Relaxed surfaces of IrNi3As4Se4 (P1)

Miller indices refer to the conventional cell with roughly a = 5.9 Å, b = 5.9 Å, c = 5.9 Å, alpha = 90.2°, beta = 90.1°, gamma = 90.1°. A slab's termination, or an adsorbate's site, needn't be the most stable one. Unless it was free, the lattice is the bulk crystal's, which may come from another functional.

A (100) slab (8 As, 2 Ir, 6 Ni and 8 Se atoms, net moment 0.8 μB), relaxed in r2SCAN with the first 12 atoms held:
24
Lattice="5.8976 0 0 -0.0169 5.8985 0 0 0 24.5941" pbc="T T F"
As 3.653 0.673 10.064
As 0.722 2.23 10.084
Ir 5.894 0.003 10.764
Ni 2.942 2.892 10.785
Se 5.19 3.593 11.513
Se 2.274 5.167 11.513
Se 5.212 0.673 13.105
Se 2.27 2.228 13.081
Ni 5.888 2.941 13.807
Ni 2.934 5.847 13.801
As 3.668 3.629 14.52
As 0.705 5.145 14.488
Se 4.946 0.754 7.158
Se 1.999 2.143 7.184
Ni 2.824 0.003 7.993
Ni 5.745 2.874 8.003
As 3.526 3.62 8.45
As 0.551 5.16 8.452
As 3.546 0.631 16.11
As 0.637 2.176 16.117
Ni 2.852 2.899 16.582
Ir 5.793 5.786 16.602
Se 5 3.541 17.439
Se 2.102 5.033 17.436

A (010) slab (16 As, 4 Ir, 12 Ni and 16 Se atoms), relaxed in r2SCAN with the first 24 atoms held:
48
Lattice="5.8976 0 0 -0.0026 11.8428 0 0 0 24.6009" pbc="T T F"
As 0.722 0.683 10.149
Se 2.268 3.606 10.143
As 0.72 6.604 10.149
Se 2.267 9.528 10.143
Ni 2.941 5.903 10.811
Ni 2.94 11.824 10.811
Ni 5.887 2.88 10.856
Ni 5.886 8.801 10.856
As 3.667 2.166 11.542
Se 5.188 5.174 11.511
As 3.666 8.088 11.542
Se 5.187 11.095 11.511
As 0.703 2.197 13.058
Se 2.273 5.172 13.084
As 0.702 8.118 13.058
Se 2.272 11.093 13.084
Ni 2.933 2.883 13.762
Ir 5.876 5.919 13.82
Ni 2.931 8.804 13.762
Ir 5.874 11.84 13.82
As 3.636 0.697 14.491
Se 5.194 3.578 14.487
As 3.634 6.618 14.491
Se 5.193 9.499 14.487
As 0.863 2.011 7.183
Se 2.29 4.998 7.189
As 0.862 7.933 7.183
Se 2.288 10.919 7.189
Ni 2.917 2.818 8.023
Ir 0.068 5.83 8.032
Ni 2.916 8.739 8.023
Ir 0.067 11.751 8.032
Se 5.219 3.483 8.424
Se 5.218 9.405 8.424
As 3.657 0.611 8.495
As 3.656 6.532 8.495
As 0.665 0.561 16.153
Se 2.238 3.502 16.221
As 0.663 6.483 16.153
Se 2.236 9.423 16.221
Ni 5.808 2.807 16.635
Ni 2.982 5.778 16.585
Ni 5.807 8.728 16.635
Ni 2.981 11.699 16.585
As 3.757 1.905 17.385
As 3.756 7.826 17.385
Se 5.115 4.993 17.485
Se 5.113 10.915 17.485

A (001) slab (16 As, 4 Ir, 12 Ni and 16 Se atoms), relaxed in r2SCAN with the first 24 atoms held:
48
Lattice="5.8985 0 0 0.014 11.8428 0 0 0 24.568" pbc="T T F"
Se 3.595 0.743 10.084
Se 0.675 2.336 10.098
Se 3.602 6.665 10.084
Se 0.682 8.257 10.098
Ni 2.941 3.038 10.781
Ir 0.01 5.917 10.778
Ni 2.948 8.96 10.781
Ir 0.017 11.838 10.778
As 5.143 3.719 11.501
As 2.235 5.236 11.51
As 5.15 9.64 11.501
As 2.242 11.158 11.51
Se 5.16 0.744 13.071
Se 2.221 2.313 13.058
Se 5.167 6.665 13.071
Se 2.228 8.234 13.058
Ni 2.884 0.016 13.733
Ni 5.839 3.032 13.732
Ni 2.891 5.937 13.733
Ni 5.846 8.954 13.732
As 0.67 5.217 14.437
As 0.677 11.139 14.437
As 3.618 3.752 14.46
As 3.625 9.673 14.46
Se 5.034 0.771 7.089
Se 2.104 2.296 7.114
Se 5.041 6.692 7.089
Se 2.111 8.218 7.114
Ni 2.873 0.094 7.926
Ni 5.813 2.958 7.938
Ni 2.88 6.015 7.926
Ni 5.82 8.88 7.938
As 3.561 3.727 8.436
As 0.608 5.255 8.429
As 3.568 9.649 8.436
As 0.615 11.177 8.429
Se 3.467 0.719 16.132
Se 0.562 2.298 16.143
Se 3.474 6.64 16.132
Se 0.569 8.219 16.143
Ni 2.81 3.031 16.501
Ni 2.817 8.953 16.501
Ir 5.786 5.833 16.561
Ir 5.793 11.755 16.561
As 4.871 3.74 17.342
As 4.878 9.661 17.342
As 2.012 5.087 17.383
As 2.019 11.009 17.383
